Relaxed surfaces of Lu31CaLiO46 (P1)

Miller indices refer to the conventional cell with roughly a = 10.4 Å, b = 10.4 Å, c = 10.4 Å, alpha = 90.0°, beta = 90.0°, gamma = 90.0°. A slab's termination, or an adsorbate's site, needn't be the most stable one. Unless it was free, the lattice is the bulk crystal's, which may come from another functional.

A (11-1) slab (2 Ca, 2 Li, 62 Lu and 92 O atoms), relaxed in r2SCAN with the first 71 atoms held:
158
Lattice="14.6762 0 0 7.3246 12.7368 0 0 0 26.8879" pbc="T T F"
O 18.404 8.69 11.225
O 16.555 11.556 11.211
O 20.004 11.663 11.237
O 11.335 2.031 11.441
O 14.584 8.841 11.461
O 14.327 2.159 11.639
O 5.652 5.562 11.578
O 7.051 8.308 11.569
O 12.961 11.446 11.595
O 12.657 5.151 11.743
O 9.101 5.435 11.699
O 11.359 8.559 11.721
Lu 9.385 0.94 12.047
Ca 9.301 7.651 12.002
Lu 7.15 10.565 12.009
Lu 10.759 4.091 12.05
Lu 13.082 7.323 12.057
Lu 16.484 7.747 12.07
Lu 7.343 4.232 12.236
Lu 18.28 10.668 12.241
Lu 14.648 4.278 12.252
Lu 5.183 7.529 12.349
Lu 10.967 10.628 12.266
Lu 3.906 4.36 12.449
Lu 5.503 0.796 12.473
Lu 12.823 0.783 12.463
Lu 1.602 1.237 12.467
Lu 14.875 10.781 12.462
O 3.424 0.072 12.796
O 5.57 2.95 12.8
O 1.965 3.403 12.771
O 9.007 2.899 12.921
O 14.989 6.386 12.898
O 18.001 6.441 13.014
O 8.956 9.857 13.002
O 7.422 12.469 13.016
O 7.567 0.236 13.072
O 16.642 9.582 13.281
O 18.229 12.64 13.269
Li 7.454 8.38 13.607
O 11.084 4.42 14.223
O 12.634 7.391 14.227
O 9.092 7.337 14.278
O 14.404 4.047 14.468
O 7.219 4.57 14.468
O 5.726 7.255 14.472
O 11.314 10.554 14.49
O 12.997 1.353 14.597
O 14.319 10.62 14.603
O 1.739 1.321 14.743
O 3.899 4.208 14.736
O 5.341 0.876 14.752
Lu 5.729 3.035 15.05
Lu 9.161 3.474 15.042
Lu 16.485 3.497 15.044
Lu 14.452 6.261 15.038
Lu 10.74 12.63 15.047
Lu 9.423 9.475 15.118
Lu 14.665 0.001 15.238
Lu 3.676 6.381 15.223
Lu 10.907 6.407 15.211
Lu 14.666 12.724 15.292
Lu 11.233 0.165 15.448
Lu 12.578 3.319 15.439
Lu 12.824 9.252 15.432
Lu 16.262 9.704 15.441
Lu 7.525 6.456 15.518
Lu 5.448 9.337 15.469
O 18.107 8.523 15.738
O 16.663 11.856 15.681
O 20.231 11.47 15.781
Li 14.679 3.52 7.207
O 16.345 3.194 8.173
O 3.68 0.136 8.366
O 5.384 3.06 8.393
O 13.066 3.011 8.568
O 3.881 6.338 8.639
O 14.582 0.242 8.671
O 14.489 12.575 8.685
O 18.552 12.674 8.742
O 20.041 9.408 8.776
O 12.985 9.771 8.76
O 16.468 9.765 8.752
O 7.042 6.394 8.859
Lu 3.523 2.206 8.953
Lu 18.137 8.381 9.099
Lu 20.375 11.546 9.113
Lu 16.491 11.936 9.1
Lu 7.073 1.964 9.151
Lu 16.767 5.195 9.175
Lu 9.183 12.096 9.217
Lu 11.131 2.061 9.298
Lu 14.692 8.598 9.308
Lu 12.604 11.767 9.344
Lu 5.473 5.01 9.371
Lu 7.236 8.423 9.416
Lu 14.861 2.22 9.523
Lu 12.86 5.017 9.532
Lu 8.874 5.451 9.55
O 9.398 7.643 9.591
Lu 11.304 8.685 9.58
O 10.763 4.289 9.68
O 12.918 7.169 9.763
O 9.115 1.394 9.893
O 7.69 10.564 9.914
O 16.296 7.191 9.969
O 7.455 3.903 10.075
O 14.886 4.526 10.128
O 10.617 10.697 10.101
O 2.004 1.149 10.337
O 3.501 4.073 10.299
O 7.683 2.135 15.873
O 16.369 5.637 15.858
O 8.987 11.435 15.922
O 10.665 2.22 16.009
O 14.758 8.168 15.988
O 7.509 8.779 16.009
O 9.29 5.311 16.292
O 10.899 8.345 16.28
O 3.755 0.218 17.223
O 1.92 3.071 17.157
O 5.315 3.084 17.205
O 14.539 0.373 17.388
O 4.03 6.301 17.371
O 14.279 12.602 17.45
O 12.964 2.946 17.525
O 13.048 9.779 17.546
O 6.947 6.46 17.605
O 16.39 9.753 17.715
O 11.395 0.048 17.82
O 19.937 9.357 17.796
Lu 18.017 8.313 17.903
Lu 20.46 11.555 17.93
Lu 7.241 2.05 18.026
Lu 10.923 2.224 18.145
Lu 16.715 5.208 18.138
Lu 14.665 8.327 18.127
Lu 7.425 8.572 18.149
Ca 16.489 12.027 18.05
Lu 12.472 11.726 18.213
Lu 9.132 11.971 18.16
Lu 3.511 2.198 18.326
Lu 14.961 2.35 18.303
Lu 5.467 4.893 18.309
Lu 12.847 5.109 18.413
Lu 8.97 5.425 18.416
Lu 11.176 8.562 18.394
O 9.089 1.45 18.716
O 16.364 7.213 18.748
O 9.279 7.57 18.75
O 7.566 10.613 18.734
O 10.83 4.359 18.759
O 12.868 7.237 18.797
O 10.71 10.598 18.799
O 7.399 4.056 18.865
O 14.82 4.441 18.893
O 1.849 1.158 19.183
O 3.642 4.171 19.17

A (11-1) slab (2 Ca, 2 Li, 62 Lu and 92 O atoms), relaxed in r2SCAN with the first 73 atoms held:
158
Lattice="14.6762 0 0 7.3246 12.7368 0 0 0 26.3105" pbc="T T F"
O 14.404 4.047 10.876
O 7.219 4.57 10.877
O 5.726 7.255 10.881
O 11.314 10.554 10.899
O 12.997 1.353 11.006
O 14.319 10.62 11.012
O 3.899 4.208 11.145
O 5.341 0.876 11.161
O 1.739 1.321 11.152
Lu 14.452 6.261 11.447
Lu 5.729 3.035 11.458
Lu 9.161 3.474 11.451
Lu 16.485 3.497 11.452
Lu 9.423 9.475 11.526
Lu 10.74 12.63 11.456
Lu 14.665 0.001 11.647
Lu 3.676 6.381 11.632
Lu 10.907 6.407 11.62
Lu 14.666 12.724 11.7
Lu 12.578 3.319 11.848
Lu 12.824 9.252 11.841
Lu 16.262 9.704 11.849
Lu 11.233 0.165 11.857
Lu 7.525 6.456 11.927
Lu 5.448 9.337 11.878
O 18.107 8.523 12.147
O 16.663 11.856 12.089
O 20.231 11.47 12.19
O 7.656 2.122 12.28
O 16.372 5.623 12.272
O 8.995 11.44 12.339
O 10.656 2.236 12.439
O 14.737 8.178 12.413
O 7.513 8.759 12.418
O 9.287 5.306 12.704
O 10.896 8.357 12.695
O 3.73 0.21 13.621
O 1.88 3.077 13.607
O 5.329 3.184 13.632
O 3.985 6.289 13.836
O 14.586 0.362 13.856
O 12.962 2.967 13.99
O 6.977 6.417 14.035
O 12.978 9.819 13.974
O 14.377 12.566 13.965
O 11.361 0.08 14.117
O 19.983 9.408 14.138
O 16.427 9.692 14.095
Lu 7.151 2.086 14.405
Lu 16.711 5.197 14.442
Lu 18.085 8.348 14.446
Ca 16.627 11.909 14.397
Lu 20.408 11.58 14.452
Lu 9.134 12.004 14.466
Lu 3.605 2.188 14.636
Lu 7.298 8.535 14.647
Lu 14.669 8.489 14.632
Lu 10.968 2.148 14.661
Lu 12.509 11.787 14.744
Lu 11.232 8.618 14.845
Lu 14.876 2.301 14.857
Lu 5.473 5.04 14.858
Lu 12.829 5.054 14.869
Lu 8.928 5.495 14.863
O 10.75 4.33 15.192
O 12.896 7.207 15.196
O 9.291 7.661 15.167
O 16.333 7.157 15.316
O 7.639 10.643 15.294
O 8.958 1.378 15.398
O 7.424 3.99 15.412
O 10.651 10.699 15.409
O 14.893 4.494 15.468
O 18.316 8.609 7.72
O 16.518 11.692 7.681
O 20.07 11.596 7.785
O 11.214 2.076 8.011
O 9.128 5.349 8.034
O 14.616 8.728 8.029
O 12.676 5.202 8.148
O 5.618 5.458 8.087
O 14.389 2.187 8.2
O 7.078 8.364 8.209
O 11.333 8.524 8.173
O 12.903 11.457 8.207
Ca 9.267 7.604 8.269
Lu 18.234 10.681 8.392
Lu 10.806 4.105 8.5
Lu 13.062 7.345 8.52
Lu 7.098 10.53 8.493
Lu 9.486 0.878 8.619
Lu 5.202 7.467 8.62
Lu 16.504 7.857 8.62
Lu 14.524 4.225 8.746
Lu 7.371 4.37 8.736
Lu 12.821 0.792 8.767
Lu 11.041 10.544 8.753
Lu 14.861 10.769 8.771
Lu 5.508 0.702 9.008
Lu 1.507 1.251 8.97
Lu 3.954 4.396 8.98
O 5.582 2.887 9.128
O 2.019 3.437 9.111
O 3.369 0.123 9.16
O 15.029 6.322 9.343
O 8.931 2.913 9.369
O 8.998 9.885 9.447
O 7.558 0.285 9.541
O 17.988 6.405 9.477
O 7.451 12.449 9.488
O 16.683 9.624 9.732
O 18.253 12.586 9.727
Li 7.472 8.336 10.035
O 11.089 4.422 10.642
O 9.107 7.302 10.658
O 12.652 7.373 10.656
O 1.968 1.117 15.681
O 3.537 4.137 15.676
Li 7.529 0.001 16.086
O 18.422 8.711 16.616
O 16.457 11.573 16.648
O 19.965 11.593 16.605
O 11.348 2.102 16.838
O 7.035 8.289 16.811
O 14.505 8.864 16.818
O 12.982 11.463 16.853
O 14.308 2.197 16.977
O 5.702 5.554 16.967
O 12.625 5.099 17.218
O 9.058 5.627 17.166
O 11.277 8.444 17.202
Lu 10.69 4.12 17.343
Lu 13.122 7.278 17.346
Lu 9.106 7.813 17.364
Lu 7.172 10.55 17.479
Lu 10.928 10.717 17.523
Lu 9.44 1.032 17.629
Lu 7.301 4.117 17.572
Lu 14.771 4.307 17.584
Lu 16.491 7.705 17.552
Lu 12.815 0.661 17.702
Lu 5.157 7.527 17.653
Lu 18.167 10.694 17.735
Lu 5.435 0.909 17.822
Lu 1.605 1.194 17.791
Lu 3.824 4.361 17.8
Lu 14.935 10.751 17.83
O 3.456 0.07 18.13
O 7.432 0.26 18.139
O 14.913 6.36 18.125
O 9.078 9.864 18.051
O 5.508 3.016 18.207
O 9.028 3.043 18.205
O 1.953 3.318 18.179
O 18.069 6.387 18.223
O 7.389 12.537 18.27
O 16.531 9.608 18.623
O 18.329 12.666 18.597

A (-111) slab (2 Ca, 2 Li, 62 Lu and 92 O atoms), relaxed in r2SCAN with the first 72 atoms held:
158
Lattice="14.6589 0 0 7.316 12.7418 0 0 0 26.3608" pbc="T T F"
O 3.347 2.041 10.943
O 7.575 8.278 10.856
O 14.723 8.808 10.914
O 14.961 2.106 11.038
O 9.014 5.609 11.034
O 16.653 5.121 11.184
O 5.55 5.555 11.18
O 18.113 8.437 11.159
Lu 3.906 4.122 11.492
Lu 16.244 7.288 11.494
Lu 5.511 7.709 11.504
Lu 12.819 7.702 11.472
Lu 7.576 10.469 11.492
Lu 5.193 0.939 11.58
Lu 14.657 4.238 11.711
Lu 7.325 4.286 11.683
Lu 11 10.601 11.693
Lu 18.36 10.58 11.704
Lu 9.393 7.58 11.847
Lu 1.817 0.764 11.867
Lu 9.262 0.86 11.929
Lu 13.075 1.194 11.88
Lu 10.746 4.431 11.899
Lu 14.418 10.702 11.902
O 11.241 0.001 12.196
O 9.09 2.998 12.217
O 12.645 3.352 12.203
O 14.31 6.332 12.184
O 7.177 0.246 12.324
O 5.661 2.917 12.368
O 5.659 9.826 12.351
O 11.29 6.495 12.529
O 7.23 12.404 12.474
O 12.662 9.538 12.737
O 9.246 9.68 12.74
O 11.05 12.563 12.749
O 3.591 4.424 13.634
O 16.701 7.502 13.612
O 5.379 7.288 13.662
O 7.381 4.577 13.923
O 18.016 10.522 13.9
O 1.687 1.325 13.987
O 14.838 3.952 13.961
O 14.971 10.672 14.023
O 9.335 0.917 14.181
O 12.883 1.266 14.16
O 10.754 4.218 14.18
Ca 14.848 6.362 14.386
Lu 8.906 3.085 14.5
Lu 12.767 3.41 14.466
Lu 5.489 3.493 14.503
Lu 19.913 9.398 14.505
Lu 18.555 12.576 14.49
Lu 7.337 0.028 14.66
Lu 14.663 0.024 14.691
Lu 11.066 6.353 14.732
Lu 18.266 6.385 14.703
Lu 2.098 3.308 14.771
Lu 3.417 0.147 14.9
Lu 7.061 6.507 14.883
Lu 9.155 9.302 14.898
Lu 16.477 9.294 14.874
Lu 13.054 9.729 14.889
O 11.212 8.525 15.194
O 9.067 11.459 15.202
O 12.671 11.899 15.186
O 6.997 2.134 15.339
O 20.318 11.402 15.322
O 3.956 2.23 15.485
O 13.003 5.492 15.463
O 14.557 8.294 15.493
O 7.112 8.698 15.465
O 11.031 0.104 7.68
O 9.34 3.247 7.713
O 12.735 3.132 7.785
O 14.716 0.242 8.041
O 10.782 6.326 8.033
O 12.825 9.704 8.135
O 16.372 9.71 8.088
O 7.57 6.43 8.201
O 9.299 9.455 8.171
O 14.707 12.414 8.159
O 10.77 12.699 8.181
Ca 7.606 2.081 8.326
Lu 10.941 2.137 8.52
Lu 11.168 8.343 8.522
Lu 8.914 11.594 8.54
Lu 12.735 11.812 8.522
Lu 12.496 5.095 8.62
Lu 16.737 11.789 8.6
Lu 20.116 12.092 8.621
Lu 7.43 8.472 8.746
Lu 3.695 2.006 8.807
Lu 14.354 2.235 8.815
Lu 9.167 5.061 8.78
Lu 14.635 8.661 8.772
Lu 16.496 5.029 9.01
Lu 5.799 5.494 8.987
Lu 18.019 8.691 9.013
O 5.286 7.681 9.136
O 3.905 4.274 9.175
O 16.395 7.151 9.185
O 13.059 7.172 9.351
O 6.964 10.582 9.374
O 5.621 1.284 9.486
O 7.179 3.986 9.529
O 14.495 4.467 9.503
O 18.611 10.715 9.541
O 9.17 1.056 9.773
O 12.654 1.089 9.779
O 11.076 4.109 9.807
Li 7.384 0.219 10.011
O 10.904 8.641 10.641
O 12.753 11.512 10.668
O 9.328 11.659 10.655
O 5.309 5.334 15.735
O 16.534 5.332 15.818
O 18.391 8.352 15.75
Li 14.605 4.521 16.123
O 10.949 0.163 16.605
O 12.768 3.028 16.639
O 9.342 3.149 16.611
O 14.773 0.358 16.85
O 14.899 12.47 16.799
O 10.643 6.321 16.887
O 7.655 6.431 17.019
O 16.275 9.83 17.037
O 10.735 12.649 17.19
O 9.373 9.357 17.254
O 12.902 9.865 17.257
Lu 12.853 12.033 17.344
Lu 11.286 8.329 17.369
Lu 8.849 11.547 17.385
Lu 7.583 1.986 17.579
Lu 14.672 8.396 17.592
Lu 7.21 8.542 17.597
Lu 20.136 11.944 17.579
Lu 3.826 2.172 17.66
Lu 9.152 4.902 17.742
Lu 12.512 5.201 17.658
Lu 16.827 11.897 17.743
Lu 14.316 2.216 17.849
Lu 5.729 5.433 17.829
Lu 10.995 2.118 17.879
Lu 16.592 5.186 17.938
Lu 18.131 8.665 17.852
O 14.602 4.456 18.046
O 7.067 10.592 18.134
O 5.624 1.273 18.197
O 3.881 4.273 18.163
O 12.966 7.242 18.203
O 5.348 7.573 18.21
O 7.243 4.017 18.32
O 16.469 7.286 18.267
O 18.552 10.681 18.351
O 9.236 1.084 18.63
O 12.753 1.09 18.669
O 10.944 4.157 18.671

A (1-11) slab (2 Ca, 2 Li, 62 Lu and 92 O atoms), relaxed in r2SCAN with the first 66 atoms held:
158
Lattice="14.6696 0 0 7.3348 12.731 0 0 0 26.9029" pbc="T T F"
O 5.421 1.164 11.231
O 7.41 3.904 11.446
O 10.654 10.686 11.429
O 16.342 7.239 11.524
O 8.996 1.313 11.606
O 14.78 4.441 11.559
O 7.648 10.547 11.607
O 10.723 4.241 11.731
O 12.89 7.198 11.725
O 9.295 7.601 11.693
Lu 14.875 2.167 12.012
Lu 5.49 5.001 12.043
Lu 12.729 5.042 12.009
Lu 8.901 5.434 12.036
Lu 11.227 8.633 12.026
Lu 12.572 11.778 12.024
Lu 3.639 2.103 12.249
Lu 14.676 8.495 12.215
Lu 10.993 2.093 12.258
Ca 16.833 5.189 12.3
Lu 7.326 8.454 12.297
Lu 7.078 1.987 12.428
Lu 18.095 8.332 12.418
Lu 20.394 11.487 12.448
Lu 9.166 11.92 12.441
Lu 16.526 11.914 12.414
O 20.013 9.341 12.775
O 16.432 9.778 12.758
O 18.578 12.662 12.752
O 12.984 2.892 12.936
O 7.028 6.339 12.919
O 12.959 9.808 12.871
O 14.564 0.267 13.011
O 4.05 6.308 13.021
O 3.724 0.096 13.274
O 1.809 2.976 13.282
O 5.321 3.165 13.291
Li 14.807 4.355 13.612
O 9.349 5.299 14.18
O 12.912 5.383 14.204
O 10.904 8.326 14.176
O 14.749 8.179 14.441
O 10.663 2.174 14.465
O 7.557 8.692 14.468
O 7.639 2.069 14.574
O 16.248 5.49 14.591
O 8.986 11.352 14.582
O 18.069 8.518 14.716
O 20.255 11.405 14.718
O 16.603 11.875 14.702
Lu 11.244 0.092 15.033
Lu 12.818 9.273 15.01
Lu 16.25 9.699 15.016
Lu 12.558 3.257 15.075
Lu 7.563 6.484 15.057
Lu 5.472 9.232 15.056
Lu 11.02 6.347 15.216
Lu 18.286 6.339 15.189
Lu 21.994 12.723 15.226
Lu 14.651 12.728 15.32
Lu 5.735 3.025 15.425
Lu 16.588 3.37 15.423
Lu 9.156 3.459 15.413
Lu 9.401 9.374 15.446
Lu 10.75 12.531 15.418
Lu 14.452 6.309 15.489
Li 7.334 9.015 7.362
O 5.71 9.511 8.287
O 16.574 9.622 8.302
O 18.369 12.641 8.265
O 7.48 0.162 8.643
O 18.115 6.399 8.597
O 8.912 9.683 8.638
O 7.427 12.535 8.582
O 3.448 0.055 8.705
O 5.562 2.971 8.713
O 1.965 3.339 8.75
O 9.005 2.954 8.776
O 14.92 6.333 8.8
Lu 18.357 10.592 9.037
Lu 5.508 0.811 9.106
Lu 1.633 1.208 9.078
Lu 3.89 4.338 9.07
Lu 5.182 7.528 9.15
Lu 12.801 0.686 9.158
Lu 15.027 10.804 9.231
Lu 9.405 0.905 9.346
Lu 7.317 4.153 9.284
Lu 16.514 7.707 9.343
Lu 10.863 10.688 9.299
Lu 14.781 4.305 9.411
Lu 9.225 7.676 9.474
Lu 7.133 10.636 9.465
Lu 10.683 4.025 9.563
Lu 13.14 7.264 9.551
O 11.271 8.441 9.647
O 12.606 5.08 9.7
O 9.121 5.553 9.764
O 14.324 2.183 9.889
O 5.703 5.566 9.937
O 12.875 11.32 9.863
O 11.364 2.038 10.095
O 14.5 8.838 10.059
O 18.465 8.668 10.268
O 16.716 11.521 10.298
O 20.012 11.663 10.314
O 3.686 3.972 11.137
O 1.979 1.016 11.182
O 1.788 1.261 15.75
O 5.26 0.875 15.784
O 13.021 1.323 15.832
O 3.932 4.172 15.756
O 5.605 7.079 15.822
O 14.294 10.613 15.847
O 7.204 4.559 15.984
O 11.295 10.488 16.039
O 11.088 4.396 16.225
O 9.3 7.242 16.267
O 12.66 7.433 16.261
O 16.641 9.536 17.117
O 18.358 12.464 17.119
O 20.174 9.568 17.199
O 7.463 0.242 17.402
O 17.956 6.409 17.362
O 7.474 12.357 17.361
O 8.938 3.018 17.511
O 15.008 6.244 17.562
O 8.989 9.759 17.585
O 2.021 3.392 17.742
O 3.322 0.009 17.805
O 5.579 2.888 17.808
Lu 5.463 0.691 17.941
Lu 1.509 1.217 17.908
Lu 3.961 4.401 17.908
Lu 12.776 0.786 18.118
Lu 7.36 4.398 18.128
Lu 5.119 7.5 18.053
Lu 14.883 10.729 18.149
Lu 14.524 4.161 18.2
Lu 11.076 10.519 18.178
Lu 16.48 7.827 18.302
Lu 6.988 10.508 18.309
Ca 9.464 0.871 18.364
Lu 10.797 4.106 18.352
Lu 13.048 7.29 18.386
Lu 9.278 7.611 18.38
Lu 18.295 10.633 18.433
O 14.428 2.117 18.709
O 12.689 5.169 18.742
O 5.617 5.527 18.701
O 11.21 8.396 18.739
O 12.893 11.408 18.737
O 11.323 2.156 18.812
O 9.119 5.518 18.779
O 14.568 8.67 18.876
O 18.298 8.522 19.152
O 16.537 11.497 19.186
O 20.107 11.626 19.184

A (111) slab (2 Ca, 2 Li, 62 Lu and 92 O atoms), relaxed in r2SCAN with the first 71 atoms held:
158
Lattice="14.6696 0 0 7.3175 12.7019 0 0 0 26.3143" pbc="T T F"
O 11.25 6.134 10.845
O 18.428 6.678 10.832
O 14.32 12.632 10.858
O 3.981 0.035 11.023
O 12.656 3.481 11.006
O 20.004 9.283 11.014
O 5.649 3.056 11.145
O 9.143 3.41 11.181
Lu 16.491 5.581 11.432
Lu 11.218 8.342 11.434
Lu 16.241 11.516 11.418
Lu 7.541 1.944 11.524
Lu 5.223 5.195 11.511
Lu 9.253 5.561 11.519
Lu 14.667 8.474 11.627
Lu 10.973 2.147 11.663
Lu 3.658 2.152 11.676
Lu 7.317 8.538 11.692
Lu 14.413 2.278 11.832
Lu 13.07 5.449 11.845
Lu 18.086 8.612 11.847
Lu 12.809 11.369 11.819
Lu 20.133 11.399 11.872
Lu 9.393 11.814 11.867
O 12.756 0.875 12.212
O 1.661 1.278 12.195
O 7.549 10.665 12.187
O 9.311 0.783 12.333
O 3.328 4.261 12.329
O 9.286 7.686 12.297
O 10.895 10.269 12.436
O 18.06 10.842 12.433
O 14.974 4.329 12.465
O 16.333 7.407 12.583
O 12.881 7.582 12.688
O 14.74 10.47 12.663
O 7.229 2.257 13.648
O 9.115 5.166 13.649
O 5.635 5.31 13.626
O 3.908 1.902 13.879
O 11.059 2.448 13.896
O 7.019 8.424 13.894
O 12.638 5.053 13.99
O 18.711 8.51 13.957
O 12.656 11.952 13.969
O 20.273 11.462 14.143
O 9.279 11.879 14.145
Lu 12.572 0.922 14.472
Lu 1.857 1.335 14.473
Lu 9.166 1.362 14.476
Lu 3.909 4.107 14.483
Lu 8.893 7.291 14.456
Lu 7.554 10.49 14.465
Lu 7.324 4.256 14.641
Lu 11.011 10.594 14.648
Lu 18.278 10.566 14.646
Lu 14.651 4.346 14.667
Lu 12.721 7.136 14.816
Ca 16.824 7.46 14.774
Lu 14.443 10.839 14.774
Lu 5.725 1.226 14.887
Lu 10.75 4.374 14.885
Lu 5.481 7.154 14.866
O 14.771 6.512 15.234
O 12.903 9.32 15.222
O 16.239 9.721 15.25
O 10.654 -0.001 15.305
O 16.603 3.48 15.268
O 9.34 9.27 15.293
O 7.647 0.12 15.495
O 10.714 6.608 15.48
O 1.763 1.041 7.703
O 12.902 1.015 7.683
O 7.327 10.663 7.714
O 14.454 4.209 8.005
O 18.502 10.406 8.018
O 11.03 10.805 7.993
O 11.365 4.313 8.136
O 12.93 7.272 8.139
O 16.565 7.602 8.14
O 5.358 0.847 8.163
O 5.322 7.653 8.17
Lu 14.662 0.013 8.444
Lu 14.841 6.241 8.478
Lu 12.513 9.379 8.501
Lu 16.586 9.752 8.479
Lu 16.141 2.977 8.576
Lu 9.125 9.951 8.598
Lu 18.689 12.534 8.582
Lu 7.246 0.076 8.735
Lu 11.081 6.276 8.721
Lu 18.308 6.488 8.723
Lu 3.407 0.126 8.755
Lu 12.843 2.911 8.762
Ca 9.588 3.224 8.764
Lu 5.721 9.698 8.782
Lu 7.048 6.649 8.913
Lu 5.367 2.818 8.964
O 5.584 4.994 9.134
O 7.499 2.291 9.19
O 8.85 5.481 9.171
O 16.746 5.032 9.305
O 10.635 8.421 9.316
O 16.54 11.952 9.269
O 3.377 2.409 9.537
O 10.963 1.698 9.565
O 7.697 8.553 9.56
O 14.727 1.962 9.743
O 20.278 11.799 9.747
O 8.976 11.689 9.752
Li 7.519 4.164 9.869
O 14.56 6.491 10.591
O 16.414 9.408 10.587
O 12.96 9.527 10.587
O 3.661 5.961 15.52
O 8.977 3.202 15.721
O 5.59 3.347 15.712
O 7.398 6.222 15.696
Li 14.776 8.389 16.086
O 1.734 0.939 16.577
O 12.984 0.982 16.575
O 7.269 10.769 16.579
O 14.29 4.2 16.814
O 18.57 10.307 16.806
O 11.126 10.946 16.795
O 5.386 0.787 17.002
O 11.326 4.336 17.016
O 5.254 7.706 16.996
O 13.026 7.264 17.215
O 16.454 7.722 17.271
Lu 14.926 6.129 17.429
Lu 12.439 9.393 17.439
Lu 16.604 9.883 17.406
Lu 16.249 3.039 17.535
Lu 9.135 9.832 17.548
Lu 18.553 12.585 17.546
Lu 7.42 0.201 17.639
Lu 3.662 6.253 17.59
Lu 10.849 6.419 17.592
Lu 3.328 0.211 17.738
Lu 12.835 2.773 17.66
Lu 5.842 9.753 17.723
Lu 5.459 2.995 17.829
Lu 9.372 3.326 17.825
Lu 7.108 6.505 17.811
Lu 14.664 0.013 17.861
O 16.64 5.079 18.144
O 16.537 11.89 18.084
O 7.504 2.248 18.227
O 5.433 5.142 18.21
O 8.999 5.46 18.187
O 10.711 8.47 18.17
O 10.901 1.909 18.271
O 3.5 2.324 18.3
O 7.557 8.528 18.299
O 14.629 2.061 18.58
O 9.097 11.708 18.603
O 20.212 11.676 18.611
